Relaxed structures: P63/mmc MoS2(0001) on R-3 La4Ti3O12(0001)

3 cells of MoS2(0001) on 1 of La4Ti3O12(0001), with [1-100] along [1-210]; the film is strained by +0.9% and +0.9% in the plane and +0.0% along its normal. The learned potential PET-MAD placed the film on the substrate, for up to three pairs of terminations. DFT then relaxed up to 6 Å on each side of the interface, with the rest of the substrate held and the rest of the film rigid, and the same atoms of each slab alone.

The interface (12 La, 12 Mo, 36 O, 24 S and 9 Ti atoms), relaxed in r2SCAN+rVV10:
93
Lattice="5.5496 0 0 -2.7748 4.8061 0 0 0 61.44" pbc="T T F"
La 0 3.211 6.544
O 3.93 0.423 6.574
O 1.173 1.196 6.575
O 3.224 3.193 6.574
Ti 2.774 1.603 7.354
La 5.548 0.001 8.482
O -1.185 2.112 8.694
O 1.534 2.727 8.688
O -0.358 4.768 8.685
Ti 0 3.204 9.826
O 0.339 1.615 10.879
O -1.54 3.713 10.882
O 1.22 4.294 10.871
La 2.775 1.602 10.978
Ti 0 0 12.162
O 1.602 0.502 12.977
O 4.314 1.136 12.977
O 2.409 3.168 12.977
La 0 3.204 13.28
La 2.775 1.602 14.978
O 0.366 1.638 15.28
O -1.539 3.67 15.28
O 1.173 4.304 15.28
Ti 0 0 16.096
La 0 3.204 17.279
O 1.549 0.525 17.396
O 4.321 1.079 17.396
O 2.454 3.202 17.396
Ti 2.775 1.602 18.476
O 3.095 0.002 19.555
O 1.229 2.125 19.555
O 4.001 2.679 19.555
La 0 0 19.672
Ti 0 3.204 20.856
O -0.366 1.566 21.671
O 1.602 3.706 21.671
O -1.235 4.34 21.671
La 2.775 1.602 21.974
La 0 0 23.672
O 3.141 0.036 23.974
O 1.236 2.068 23.974
O 3.948 2.702 23.974
Ti 0 3.204 24.79
La 2.776 1.602 25.981
O -0.326 1.596 26.084
O 1.558 3.726 26.083
O -1.229 4.293 26.082
Ti 0.002 0 27.134
O 4.015 0.488 28.262
O 1.196 1.086 28.261
O 3.124 3.229 28.259
La 0.004 3.204 28.454
Ti 2.78 1.602 29.593
La 0.005 0.001 30.438
O 2.332 0.018 30.393
O 4.377 2.008 30.39
O 1.631 2.784 30.39
S 3.76 0.005 33.293
S 0.98 1.604 33.292
S -1.793 3.213 33.292
Mo 1.907 0.005 34.841
Mo -0.867 1.609 34.84
Mo 1.908 3.208 34.84
S 3.759 0.005 36.386
S 0.982 1.606 36.387
S -1.793 3.211 36.387
S 1.931 0.008 39.494
S -0.844 1.61 39.494
S 1.931 3.212 39.494
Mo 3.78 0.007 41.043
Mo 1.005 1.609 41.043
Mo -1.77 3.211 41.043
S 1.93 0.007 42.592
S -0.845 1.609 42.592
S 1.93 3.211 42.592
S 3.78 0.005 45.698
S 1.005 1.607 45.698
S -1.77 3.209 45.698
Mo 1.93 0.007 47.246
Mo -0.845 1.609 47.246
Mo 1.93 3.211 47.246
S 3.779 0.006 48.795
S 1.004 1.609 48.795
S -1.771 3.211 48.795
S 1.93 0.006 51.842
S -0.845 1.608 51.842
S 1.93 3.21 51.842
Mo 3.778 0.005 53.39
Mo 1.003 1.607 53.39
Mo -1.772 3.209 53.39
S 1.929 0.006 54.938
S -0.846 1.608 54.938
S 1.929 3.21 54.938

The strained slab of P63/mmc MoS2(0001) alone (12 Mo and 24 S atoms), relaxed in r2SCAN+rVV10:
36
Lattice="5.5496 0 0 -2.7748 4.8061 0 0 0 35.84" pbc="T T F"
S 3.798 0.01 7.127
S 1.023 1.612 7.127
S -1.752 3.214 7.128
Mo 1.947 0.009 8.675
Mo -0.828 1.611 8.675
Mo 1.947 3.213 8.675
S 3.798 0.01 10.223
S 1.023 1.611 10.223
S -1.752 3.214 10.223
S 1.948 0.009 13.269
S -0.827 1.611 13.269
S 1.948 3.213 13.269
Mo 3.797 0.008 14.817
Mo 1.023 1.61 14.817
Mo -1.752 3.212 14.817
S 1.947 0.008 16.367
S -0.828 1.61 16.367
S 1.947 3.212 16.367
S 3.798 0.006 19.472
S 1.023 1.608 19.472
S -1.752 3.21 19.472
Mo 1.947 0.007 21.02
Mo -0.827 1.609 21.02
Mo 1.947 3.211 21.02
S 3.796 0.007 22.569
S 1.022 1.609 22.569
S -1.753 3.211 22.569
S 1.947 0.006 25.616
S -0.828 1.609 25.616
S 1.947 3.21 25.616
Mo 3.795 0.006 27.165
Mo 1.02 1.608 27.165
Mo -1.754 3.21 27.165
S 1.946 0.006 28.713
S -0.829 1.608 28.713
S 1.946 3.21 28.713
